Relaxed structures from a DFT study of an O vacancy holding one H in amorphous InGaZnO4

They can include metastable forms and reference structures, such as a clean host or a free molecule. Learned potentials proposed many of the starting structures, and made any amorphous part.

A periodic cell (Ga24HIn24O95Zn24, charge -1), relaxed in r2SCAN:
168
Lattice="12.855 0 0 0 12.855 0 0 0 12.855" pbc="T T T"
O 5.48 7.458 0.26
O 11.264 8.751 0.389
O 8.255 7.429 0.47
O 0.848 7.75 0.498
O 3.037 9.935 0.613
In 2.864 7.84 0.686
O 0.781 4.014 0.9
Zn 4.778 10.757 0.879
In 7.904 11.529 0.914
O 0.28 10.786 0.976
Ga 5.836 0.712 1.115
Zn 7.967 3.306 1.159
Zn 11.226 10.705 1.151
Ga 6.7 8.536 1.264
Zn 0.617 0.446 1.445
Ga 10.189 0.973 1.397
In 5.151 5.713 1.383
Zn 2.359 3.078 1.492
In 11.678 4.144 1.466
O 11.084 6.064 1.464
O 4.327 1.596 1.745
Zn 12.235 7.536 1.722
O 9.918 2.817 1.755
O 11.643 0.02 1.928
Zn 9.333 6.63 1.931
O 8.017 9.705 2.034
O 6.083 11.978 2.035
O 6.696 4.506 2.055
O 2.182 12.198 2.052
O 6.973 1.877 2.174
O 3.771 4.208 2.198
O 5.336 9.41 2.311
O 8.966 12.782 2.327
O 3.593 6.856 2.409
In 1.352 10.44 2.748
O 1.467 1.815 2.835
In 5.403 3.026 3.024
O 6.372 6.961 2.974
O 10.563 10.508 3.057
O 0.19 8.524 3.212
In 3.215 0.616 3.259
O 9.017 5.151 3.423
O 9.878 7.82 3.418
Ga 9.098 9.46 3.462
O 11.886 3.853 3.626
Zn 4.725 8.056 3.592
Zn 7.939 0.904 3.652
Ga 3.289 5.306 3.721
Zn 9.958 3.23 3.821
Ga 7.198 5.517 3.827
O 2.715 9.191 3.802
In 6.141 10.812 3.757
Zn 11.024 12.3 3.78
O 1.497 6.006 3.861
Zn 11.743 9.465 4.244
Ga 1.556 7.815 4.271
O 0.015 11.185 4.33
O 4.245 11.965 4.408
O 11.125 1.244 4.523
In 0.194 1.966 4.505
O 4.268 1.994 4.526
Ga 0.145 4.987 4.624
O 8.66 2.276 4.838
O 6.388 4.121 4.832
In 9.945 6.385 4.918
O 7.967 9.888 4.851
O 6.9 12.583 4.918
O 5.334 9.336 5.084
Zn 3.61 10.288 5.208
H 3.827 7.164 5.31
O 1.094 3.629 5.431
O 11.953 6.225 5.428
O 7.837 6.642 5.475
Zn 4.526 3.839 5.616
In 5.108 0.497 5.803
O 10.938 8.947 5.887
O 9.942 11.926 5.887
O 0.949 0.647 5.954
Ga 0.611 11.731 5.995
O 1.284 8.077 6.076
Zn 8.065 11.554 6.086
In 6.943 8.497 6.192
Zn 10.268 1.094 6.311
O 2.203 10.919 6.368
In 7.508 2.893 6.452
O 9.729 5.067 6.592
Zn 12.341 7.78 6.671
Ga 10.684 10.529 6.814
O 5.499 2.342 6.865
O 3.533 4.725 6.996
Ga 1.895 3.882 7.119
In 3.945 6.821 7.118
Ga 8.11 5.8 7.221
Ga 2.049 9.319 7.221
O 8.508 1.18 7.332
O 6.003 7.015 7.396
O 12.348 11.078 7.361
O 11.648 1.887 7.536
O 3.887 9.099 7.462
O 7.133 10.348 7.496
Zn 11.424 5.268 7.569
O 4.608 12.659 7.686
O 0.555 4.918 7.79
Zn 0.675 1.181 7.877
O 2.321 2.294 7.944
O 7.433 4.29 8.065
O 8.443 7.343 8.176
O 11.719 7.093 8.303
In 5.074 10.696 8.257
O 9.824 10.061 8.358
In 4.297 1.94 8.559
O 2.775 6.952 8.842
O 1.153 9.191 8.76
Ga 8.496 1.121 9.14
Ga 11.332 2.709 9.129
Zn 6.768 7.331 9.189
In 10.122 8.054 9.188
Ga 8.226 10.634 9.178
O 0.951 12.566 9.247
O 11.2 4.531 9.405
In 1.048 6.015 9.46
In 12.631 10.57 9.515
Zn 2.734 12.132 9.659
O 6.858 1.695 9.812
O 9.723 2.23 9.889
O 4.71 3.516 9.918
O 3.749 10.59 9.895
O 6.464 11.192 9.873
O 8.908 12.299 9.91
In 2.896 8.722 10.023
O 12.79 2.116 10.114
In 6.775 3.853 10.112
O 5.338 8.211 10.171
O 4.021 0.715 10.286
O 8.285 9.178 10.423
O 6.661 5.934 10.62
O 11.339 9.12 10.58
O 1.852 4.471 10.684
O 11.759 12.021 10.831
In 6.015 0.067 10.941
Ga 0.244 0.439 10.957
Ga 11.158 5.515 10.979
O 12.655 6.607 11.028
O 9.747 6.709 11.021
Zn 6.318 9.573 11.058
O 1.062 9.646 11.248
Ga 3.521 3.976 11.252
Ga 5.006 6.779 11.412
Ga 10.054 12.338 11.397
O 3.201 7.364 11.561
Zn 9.715 2.821 11.741
O 1.926 12.371 11.715
In 0.553 3.266 11.822
Zn 8.14 5.963 11.948
Ga 12.646 8.341 11.886
Ga 3.262 0.773 12.06
O 8.087 3.932 12.067
O 11.274 4.028 12.119
In 9.553 8.794 12.098
O 4.587 5.093 12.24
O 2.865 2.537 12.33
O 9.982 1.006 12.421
O 7.171 0.395 12.639
O 0.249 1.317 12.61
Ga 1.636 10.756 12.605
O 9.651 10.99 12.649
O 4.642 12.591 12.669
O 6.515 10.078 12.829

A periodic cell (Ga24HIn24O95Zn24, charge -1), relaxed in HSE06:
168
Lattice="12.855 0 0 0 12.855 0 0 0 12.855" pbc="T T T"
O 5.543 7.43 0.262
O 8.277 7.424 0.439
O 11.273 8.752 0.366
O 0.831 7.706 0.464
O 3.053 9.91 0.598
In 2.824 7.828 0.682
O 0.761 3.981 0.911
Zn 4.789 10.745 0.856
In 7.921 11.542 0.906
O 0.294 10.762 1.004
Ga 5.84 0.696 1.127
Zn 11.231 10.709 1.147
Zn 7.952 3.3 1.157
Ga 6.735 8.589 1.164
Ga 10.189 0.978 1.393
In 5.169 5.722 1.414
Zn 0.621 0.448 1.464
Zn 2.354 3.078 1.512
In 11.669 4.16 1.469
O 11.087 6.069 1.525
O 9.927 2.821 1.749
Zn 12.244 7.55 1.717
O 4.332 1.567 1.765
O 11.642 0.025 1.916
Zn 9.326 6.645 1.936
O 8.098 9.683 1.926
O 6.105 11.96 2.033
O 6.683 4.478 2.068
O 2.177 12.187 2.082
O 6.958 1.871 2.181
O 3.773 4.208 2.198
O 5.408 9.407 2.28
O 8.964 12.796 2.318
O 3.584 6.864 2.373
In 1.336 10.45 2.788
O 1.475 1.803 2.864
In 5.383 3.016 3.023
O 10.552 10.513 3.049
O 6.314 6.873 3.058
O 0.198 8.529 3.219
In 3.22 0.604 3.268
O 9.004 5.141 3.439
O 9.832 7.824 3.436
Ga 9.079 9.472 3.427
Zn 4.737 8.064 3.532
O 11.897 3.856 3.619
Zn 7.93 0.904 3.656
Ga 3.304 5.31 3.729
Zn 9.966 3.212 3.826
O 2.707 9.199 3.797
In 6.096 10.828 3.764
Zn 11.041 12.309 3.769
Ga 7.191 5.47 3.868
O 1.506 6.018 3.863
Zn 11.729 9.467 4.226
Ga 1.561 7.821 4.296
O 12.845 11.203 4.336
O 4.238 11.952 4.423
O 11.142 1.255 4.523
In 0.2 1.985 4.521
O 4.271 1.974 4.527
Ga 0.142 5.006 4.604
O 7.921 9.892 4.791
O 8.666 2.262 4.856
O 6.402 4.071 4.857
In 9.946 6.37 4.902
O 6.875 12.587 4.925
O 5.325 9.306 5.04
Zn 3.603 10.259 5.237
H 3.644 7.193 5.328
O 11.953 6.256 5.38
O 1.058 3.655 5.459
O 7.863 6.62 5.525
Zn 4.525 3.878 5.617
In 5.093 0.498 5.81
O 10.918 8.99 5.869
O 9.916 11.934 5.897
O 0.931 0.657 5.957
Ga 0.584 11.747 5.999
O 1.235 8.132 6.083
In 6.918 8.475 6.147
Zn 8.046 11.526 6.058
Zn 10.258 1.103 6.309
O 2.166 10.936 6.346
In 7.485 2.867 6.456
O 9.793 5.05 6.576
Zn 12.294 7.8 6.653
Ga 10.675 10.548 6.814
O 5.484 2.327 6.887
O 3.531 4.746 7.022
Ga 1.897 3.904 7.123
In 3.894 6.85 7.095
Ga 8.213 5.762 7.24
Ga 2.022 9.355 7.227
O 8.507 1.204 7.352
O 5.923 7.077 7.352
O 3.867 9.162 7.388
O 12.329 11.1 7.378
O 7.116 10.326 7.475
O 11.65 1.879 7.55
Zn 11.462 5.291 7.595
O 4.592 12.651 7.678
O 0.592 4.957 7.837
Zn 0.679 1.182 7.88
O 2.316 2.315 7.946
O 7.457 4.277 8.056
O 8.411 7.286 8.229
In 5.077 10.699 8.236
O 11.626 7.131 8.262
O 9.794 10.059 8.336
In 4.274 1.94 8.564
O 2.781 7.005 8.846
O 1.178 9.251 8.788
Ga 11.338 2.699 9.136
Zn 6.685 7.251 9.135
Ga 8.509 1.127 9.151
In 10.078 8.073 9.194
Ga 8.225 10.648 9.167
O 0.969 12.573 9.262
O 11.192 4.516 9.397
In 1.154 5.974 9.519
In 12.625 10.58 9.522
Zn 2.75 12.115 9.675
O 6.884 1.694 9.845
O 6.472 11.212 9.847
O 9.741 2.219 9.902
O 4.721 3.485 9.944
O 3.774 10.571 9.879
O 8.92 12.303 9.905
O 12.789 2.121 10.138
In 6.78 3.835 10.101
In 2.887 8.741 10.056
O 5.347 8.185 10.187
O 4.036 0.707 10.289
O 8.316 9.212 10.432
O 6.647 5.893 10.608
O 11.344 9.127 10.561
O 1.886 4.442 10.738
O 11.767 12.032 10.824
In 6.025 0.065 10.944
Ga 11.179 5.523 10.944
Ga 0.261 0.435 10.955
O 12.675 6.613 10.973
O 9.773 6.715 11.018
Zn 6.343 9.57 11.008
Ga 3.559 3.945 11.301
O 1.066 9.643 11.268
Ga 5.017 6.773 11.433
Ga 10.064 12.348 11.391
O 3.216 7.372 11.573
Zn 9.732 2.836 11.742
O 1.947 12.346 11.724
In 0.552 3.252 11.841
Zn 8.153 5.962 11.906
Ga 12.642 8.336 11.861
Ga 3.27 0.756 12.062
O 8.096 3.929 12.064
O 11.293 4.056 12.115
In 9.565 8.807 12.1
O 4.588 5.101 12.269
O 9.992 1.011 12.421
O 2.896 2.514 12.358
O 7.166 0.385 12.643
O 0.299 1.3 12.605
Ga 1.641 10.745 12.63
O 9.664 11.006 12.64
O 4.656 12.591 12.668
O 6.519 10.104 12.78

A periodic cell (Ga24HIn24O95Zn24, charge +1), relaxed in r2SCAN:
168
Lattice="12.855 0 0 0 12.855 0 0 0 12.855" pbc="T T T"
O 5.469 7.441 0.252
In 2.984 8.025 0.416
O 11.283 8.894 0.401
O 8.256 7.583 0.491
O 0.92 8.042 0.486
Zn 4.598 10.872 0.925
In 7.843 11.569 0.912
Ga 5.791 0.753 1.049
O 0.899 4.194 1.131
Ga 6.641 8.674 1.097
O 0.389 11.112 1.1
Zn 11.25 10.807 1.182
Zn 0.368 0.353 1.34
Zn 2.434 2.563 1.339
Ga 10.021 0.984 1.416
Zn 7.904 3.403 1.425
In 5.056 5.682 1.447
In 11.588 4.18 1.524
O 11.139 6.144 1.459
O 4.156 1.513 1.655
Zn 12.276 7.634 1.659
O 9.866 2.822 1.837
O 3.212 6.723 1.949
Zn 9.372 6.773 1.914
O 2.846 11.455 1.941
O 11.456 0.014 1.974
O 3.495 4.101 2.048
O 5.939 12.013 2.021
Ga 2.078 5.269 2.117
O 6.748 1.91 2.214
O 5.209 9.375 2.161
O 7.834 9.791 2.166
O 6.497 4.438 2.309
O 8.804 12.819 2.348
O 1.486 1.303 2.716
In 1.385 10.343 2.88
In 3.35 0.191 3.137
In 5.048 2.966 3.071
O 10.561 10.546 3.063
O 8.848 5.37 3.235
O 5.898 6.747 3.175
O 0.23 8.536 3.227
O 10.026 7.924 3.434
Zn 4.614 8.098 3.498
Ga 9.088 9.496 3.453
O 11.914 3.727 3.589
Zn 7.735 0.934 3.652
O 1.272 5.894 3.664
In 6.142 10.75 3.708
Ga 7.112 5.57 3.935
O 2.813 8.882 3.865
Zn 11.026 12.284 3.876
Zn 10.202 2.796 3.957
Zn 11.674 9.395 4.201
H 4.569 4.297 4.329
Ga 1.513 7.64 4.26
O 0.085 11.197 4.349
O 4.128 1.638 4.429
In 0.456 1.768 4.523
O 4.259 11.692 4.522
O 11.3 1.219 4.664
O 8.569 2.304 4.73
Ga 0.089 4.844 4.669
In 9.911 6.296 4.824
O 8.044 9.981 4.871
O 6.839 12.563 4.933
O 5.443 9.197 5.005
O 1.202 3.554 5.348
O 11.892 6.108 5.419
O 7.971 6.9 5.38
Zn 3.674 10.033 5.368
O 6.845 4.616 5.566
In 5.027 0.405 5.816
Zn 4.982 3.983 5.874
O 10.015 11.942 5.864
O 1.133 0.531 6.043
O 11.113 8.983 5.957
Zn 8.117 11.63 6.021
O 1.358 7.736 6.078
Ga 0.698 11.621 6.071
In 7.057 8.567 6.189
O 2.122 10.559 6.402
Zn 10.53 0.949 6.518
O 9.617 4.955 6.518
In 7.793 2.911 6.561
Zn 12.362 7.657 6.627
O 5.626 2.295 6.805
Ga 10.736 10.549 6.832
O 3.619 4.907 6.892
Ga 1.994 3.965 7.027
Ga 7.894 5.764 7.06
Ga 2.062 8.943 7.329
O 3.974 8.904 7.263
O 8.717 1.185 7.391
O 6.199 6.925 7.421
O 12.301 11.293 7.428
O 7.145 10.348 7.477
O 11.789 1.936 7.627
Zn 11.264 5.226 7.56
O 0.566 4.887 7.676
In 4.195 6.768 7.658
O 4.457 12.524 7.666
Zn 0.807 1.254 7.902
O 2.458 2.404 7.883
O 8.593 7.234 8.124
O 7.532 4.258 8.218
In 5.119 10.555 8.204
O 11.796 7.016 8.315
O 9.806 10.075 8.325
In 4.427 2.107 8.528
O 2.517 7.197 8.728
O 1.029 9.241 8.782
In 10.191 8.069 9.137
Zn 2.921 12.284 9.077
Ga 8.598 1.187 9.203
Ga 11.449 2.765 9.219
Ga 8.233 10.657 9.17
Zn 7.091 7.399 9.305
O 1.07 12.664 9.28
In 0.849 6.066 9.355
O 11.375 4.603 9.488
In 12.664 10.755 9.514
O 3.644 10.605 9.639
O 6.927 1.75 9.822
O 6.461 11.205 9.83
O 4.753 3.694 9.872
O 8.916 12.327 9.942
O 9.822 2.304 9.963
O 5.431 8.175 10.047
O 4.107 0.768 10.123
O 0.086 2.219 10.162
In 6.859 3.91 10.184
In 2.683 8.903 10.203
O 8.26 9.152 10.359
O 11.29 9.207 10.561
O 1.838 4.652 10.707
O 6.75 5.981 10.695
In 6.1 0.091 10.899
O 11.796 12.178 10.856
Ga 0.32 0.564 11.016
Zn 6.25 9.6 11.004
Ga 11.185 5.599 11.069
O 12.665 6.719 11.091
O 9.765 6.762 11.084
Ga 3.521 4.089 11.204
O 0.947 9.864 11.277
Ga 5.086 6.781 11.371
O 3.244 7.29 11.366
Ga 10.071 12.394 11.425
Ga 3.312 0.814 11.819
Zn 9.707 2.888 11.832
In 0.609 3.421 11.858
Ga 12.608 8.483 11.865
O 1.852 12.568 11.868
In 9.566 8.89 12.048
Zn 8.189 6.01 12.058
O 2.835 2.57 12.165
O 8.127 4.002 12.242
O 11.358 4.092 12.205
O 4.621 5.105 12.254
O 9.966 1.059 12.445
O 4.68 12.696 12.532
O 7.194 0.44 12.646
O 3.3 9.951 12.611
O 0.184 1.544 12.704
O 6.562 10.142 12.746
Ga 1.712 10.895 12.654
O 9.637 11.046 12.668

A periodic cell (Ga24HIn24O95Zn24, charge +1), relaxed in HSE06:
168
Lattice="12.855 0 0 0 12.855 0 0 0 12.855" pbc="T T T"
O 5.503 7.433 0.294
O 0.868 7.982 0.433
In 2.901 7.998 0.383
O 11.281 8.903 0.37
O 8.277 7.576 0.467
In 7.852 11.575 0.902
Zn 4.581 10.864 1.01
Ga 5.787 0.741 1.063
O 0.886 4.185 1.13
Ga 6.669 8.703 1.07
O 0.416 11.105 1.086
Zn 11.254 10.81 1.171
Zn 0.383 0.349 1.35
Zn 2.445 2.558 1.348
Ga 10.028 0.981 1.402
Zn 7.879 3.397 1.376
In 11.583 4.188 1.517
In 5.029 5.699 1.477
O 11.123 6.137 1.494
Zn 12.251 7.642 1.641
O 4.16 1.507 1.694
O 9.876 2.821 1.818
O 3.168 6.715 1.906
Zn 9.363 6.788 1.931
O 11.462 0.009 1.954
O 5.963 12.009 2.034
O 3.482 4.1 2.07
Ga 2.061 5.256 2.116
O 7.929 9.775 2.067
O 2.858 11.494 2.051
O 6.743 1.919 2.206
O 5.304 9.388 2.224
O 6.492 4.449 2.281
O 8.807 12.833 2.335
O 1.48 1.315 2.742
In 1.382 10.364 2.883
In 5.056 2.971 3.06
O 10.57 10.547 3.06
In 3.343 0.238 3.202
O 0.242 8.553 3.2
O 8.81 5.406 3.259
O 5.775 6.657 3.28
Ga 9.087 9.513 3.428
O 10.012 7.936 3.461
Zn 4.631 8.126 3.527
Zn 7.741 0.949 3.648
O 11.907 3.727 3.573
O 1.254 5.901 3.654
In 6.133 10.786 3.743
Zn 10.193 2.789 3.935
Ga 7.075 5.541 3.946
O 2.81 8.889 3.852
Zn 11.053 12.281 3.862
Ga 1.513 7.648 4.233
Zn 11.667 9.375 4.185
H 4.629 4.291 4.309
O 0.077 11.208 4.338
O 4.172 1.662 4.465
In 0.434 1.787 4.525
Ga 0.064 4.855 4.648
O 4.288 11.733 4.551
O 11.295 1.219 4.657
O 8.569 2.315 4.743
In 9.875 6.305 4.837
O 7.995 9.989 4.814
O 5.423 9.229 5.041
O 6.852 12.585 4.952
O 1.171 3.568 5.338
Zn 3.662 10.073 5.345
O 11.855 6.096 5.407
O 7.954 6.917 5.413
O 6.844 4.613 5.587
In 5.057 0.421 5.849
Zn 4.984 3.961 5.883
O 10.012 11.929 5.885
O 1.119 0.538 6.022
O 11.142 8.997 5.955
Zn 8.121 11.608 6.008
O 1.349 7.74 6.051
Ga 0.677 11.636 6.056
In 7.031 8.57 6.184
O 2.102 10.57 6.355
Zn 10.52 0.951 6.514
O 9.588 4.961 6.521
In 7.807 2.933 6.571
Zn 12.353 7.63 6.617
Ga 10.746 10.542 6.841
O 5.621 2.292 6.858
O 3.606 4.914 6.858
Ga 1.984 3.975 7.002
Ga 7.879 5.776 7.075
O 3.94 8.901 7.288
Ga 2.043 8.969 7.271
O 8.724 1.226 7.405
O 6.17 6.941 7.429
O 12.309 11.289 7.431
O 7.139 10.322 7.479
O 11.797 1.921 7.628
Zn 11.227 5.232 7.571
In 4.169 6.767 7.624
O 4.455 12.471 7.648
O 0.568 4.889 7.672
Zn 0.815 1.242 7.892
O 2.454 2.421 7.864
O 7.519 4.264 8.227
O 8.578 7.214 8.163
In 5.129 10.545 8.211
O 11.77 7.011 8.305
O 9.792 10.05 8.306
In 4.392 2.144 8.549
O 2.523 7.141 8.747
O 1.055 9.246 8.748
In 10.183 8.062 9.136
Zn 2.95 12.258 9.09
Ga 8.608 1.191 9.211
Ga 11.465 2.744 9.216
Ga 8.248 10.658 9.175
Zn 7.065 7.378 9.312
O 1.093 12.651 9.268
In 0.86 6.025 9.352
O 11.371 4.578 9.474
In 12.691 10.745 9.504
O 3.675 10.576 9.665
O 6.48 11.234 9.819
O 6.958 1.756 9.865
O 4.751 3.688 9.907
O 8.95 12.326 9.921
O 9.848 2.287 9.965
O 4.12 0.772 10.111
O 5.455 8.178 10.088
In 2.699 8.861 10.129
O 0.094 2.207 10.171
In 6.856 3.907 10.183
O 8.275 9.178 10.38
O 11.304 9.205 10.533
O 1.834 4.635 10.733
O 6.736 5.959 10.711
O 11.822 12.162 10.847
In 6.109 0.102 10.91
Ga 0.34 0.55 11.003
Ga 11.19 5.585 11.04
O 12.663 6.705 11.042
Zn 6.262 9.633 10.998
O 9.784 6.757 11.069
Ga 3.522 4.099 11.236
O 0.977 9.824 11.245
Ga 5.104 6.797 11.412
O 3.271 7.322 11.359
Ga 10.094 12.388 11.41
Ga 3.319 0.815 11.808
Zn 9.722 2.88 11.824
Ga 12.595 8.465 11.822
O 1.876 12.548 11.836
In 0.61 3.401 11.867
Zn 8.201 6.01 12.037
In 9.567 8.896 12.047
O 2.854 2.563 12.178
O 8.138 3.993 12.226
O 11.376 4.097 12.2
O 4.595 5.132 12.283
O 9.982 1.048 12.435
O 4.687 12.727 12.533
Ga 1.698 10.878 12.61
O 9.644 11.054 12.65
O 7.19 0.432 12.656
O 0.231 1.52 12.694
O 3.266 9.947 12.744
O 6.537 10.17 12.746

A periodic cell (Ga24HIn24O95Zn24, charge +1), relaxed in r2SCAN:
168
Lattice="12.855 0 0 0 12.855 0 0 0 12.855" pbc="T T T"
O 5.504 7.471 0.18
O 11.203 8.65 0.341
O 8.27 7.401 0.444
O 0.846 7.884 0.455
O 3.031 10.014 0.5
In 2.861 7.945 0.601
Zn 4.78 10.809 0.826
O 0.813 4.032 0.95
In 7.925 11.535 0.879
O 0.177 10.96 0.987
Ga 5.863 0.754 1.117
Zn 11.175 10.475 1.116
Zn 8.024 3.344 1.217
Ga 6.695 8.532 1.21
In 5.117 5.723 1.317
Ga 10.267 0.979 1.437
Zn 0.672 0.489 1.47
In 11.681 4.1 1.487
O 11.13 6.032 1.513
Zn 2.406 3.165 1.599
Zn 12.306 7.467 1.694
O 4.35 1.662 1.782
O 9.916 2.818 1.774
Zn 9.382 6.668 1.906
O 8.05 9.675 1.924
O 6.663 4.533 1.968
O 6.138 12.013 2.026
O 2.205 12.197 2.106
O 6.997 1.894 2.153
O 5.333 9.475 2.233
O 11.782 0.445 2.275
O 3.567 6.935 2.254
O 9.032 12.759 2.318
O 3.779 4.306 2.438
In 1.246 10.511 2.783
O 1.563 1.849 2.869
O 6.348 7.038 2.855
O 10.556 10.533 3.01
In 5.463 3.059 3.051
O 0.135 8.601 3.156
In 3.261 0.647 3.293
O 8.939 5.23 3.295
Ga 9.085 9.453 3.384
O 9.945 7.851 3.45
Zn 4.7 8.106 3.452
Zn 7.924 0.867 3.603
O 11.883 3.769 3.63
O 1.305 6.061 3.638
Ga 3.209 5.627 3.681
Ga 7.154 5.59 3.719
O 2.681 9.189 3.726
In 6.12 10.82 3.725
Zn 10.997 12.322 3.839
Zn 10.069 2.956 3.902
Ga 1.485 7.843 4.184
Zn 11.649 9.429 4.237
In 0.19 1.905 4.446
O 12.806 11.181 4.391
O 4.279 11.978 4.416
O 4.351 2.026 4.603
Ga 0.136 4.951 4.561
O 11.069 1.298 4.725
O 8.445 2.388 4.692
O 6.225 4.291 4.713
In 9.902 6.271 4.849
O 7.932 9.887 4.756
O 6.942 12.543 4.904
O 5.273 9.26 5.016
Zn 3.571 10.294 5.109
O 1.198 3.625 5.294
O 7.842 6.67 5.421
O 11.88 6.069 5.482
In 5.205 0.486 5.804
Zn 4.794 3.65 5.846
O 1.01 0.629 5.927
H 3.371 5.437 5.896
O 9.971 11.86 5.877
O 1.345 7.945 6.014
O 11.028 8.907 5.954
Zn 8.098 11.491 6.043
Ga 0.645 11.711 6.023
In 6.933 8.494 6.09
O 2.205 10.804 6.358
Zn 10.476 0.912 6.538
In 7.793 2.897 6.548
O 9.596 4.896 6.528
Zn 12.394 7.665 6.609
O 3.539 4.927 6.749
Ga 10.717 10.487 6.836
O 5.716 2.293 6.93
Ga 1.888 3.813 7.007
Ga 8.031 5.814 7.193
Ga 2.088 9.172 7.18
O 8.679 1.157 7.381
O 6.238 6.939 7.432
O 3.938 8.981 7.435
O 7.126 10.281 7.444
O 12.317 11.196 7.391
Zn 11.348 5.157 7.488
O 11.798 1.849 7.626
O 0.544 4.778 7.702
O 4.654 12.635 7.67
O 2.517 2.32 7.829
Zn 0.828 1.171 7.871
In 4.321 6.94 7.95
O 7.422 4.286 8.094
O 8.656 7.253 8.154
In 5.07 10.659 8.215
O 11.876 6.956 8.283
O 9.827 10.017 8.366
In 4.447 1.856 8.594
O 1.112 9.243 8.692
O 2.566 6.987 8.879
In 10.3 7.994 9.13
Ga 8.555 1.083 9.192
Ga 11.429 2.683 9.2
Ga 8.212 10.572 9.164
O 1.035 12.586 9.25
O 11.287 4.521 9.408
In 0.85 5.909 9.388
Zn 7.187 7.417 9.4
In 12.63 10.65 9.475
Zn 2.787 12.09 9.727
O 6.883 1.666 9.795
O 4.729 3.567 9.84
O 6.45 11.161 9.824
O 9.807 2.175 9.933
O 3.768 10.501 9.875
O 8.901 12.239 9.942
O 5.364 8.062 9.955
In 6.817 3.836 10.14
In 2.642 8.781 10.121
O 0.059 2.144 10.152
O 4.078 0.687 10.306
O 8.164 9.068 10.361
O 11.333 9.14 10.543
O 6.722 5.918 10.645
O 1.837 4.493 10.652
O 11.791 12.064 10.802
In 6.07 0.02 10.958
Ga 0.294 0.465 10.974
Ga 11.135 5.475 11.019
O 12.616 6.6 11.047
O 9.739 6.683 10.989
Zn 6.114 9.552 10.988
Ga 3.513 3.985 11.185
O 0.986 9.725 11.245
Ga 5.041 6.767 11.359
Ga 10.089 12.299 11.405
O 3.251 7.415 11.517
O 1.96 12.402 11.719
Zn 9.743 2.757 11.792
In 0.615 3.276 11.882
Ga 12.585 8.339 11.852
Zn 8.17 5.892 12.009
In 9.481 8.74 12.031
Ga 3.29 0.816 12.075
O 8.122 3.887 12.057
O 11.292 3.994 12.141
O 4.565 5.1 12.192
O 2.899 2.579 12.324
O 10.057 0.942 12.467
O 7.211 0.403 12.632
O 0.268 1.316 12.64
Ga 1.56 10.825 12.637
O 9.656 10.922 12.608
O 6.484 10.09 12.734
O 4.668 12.647 12.699
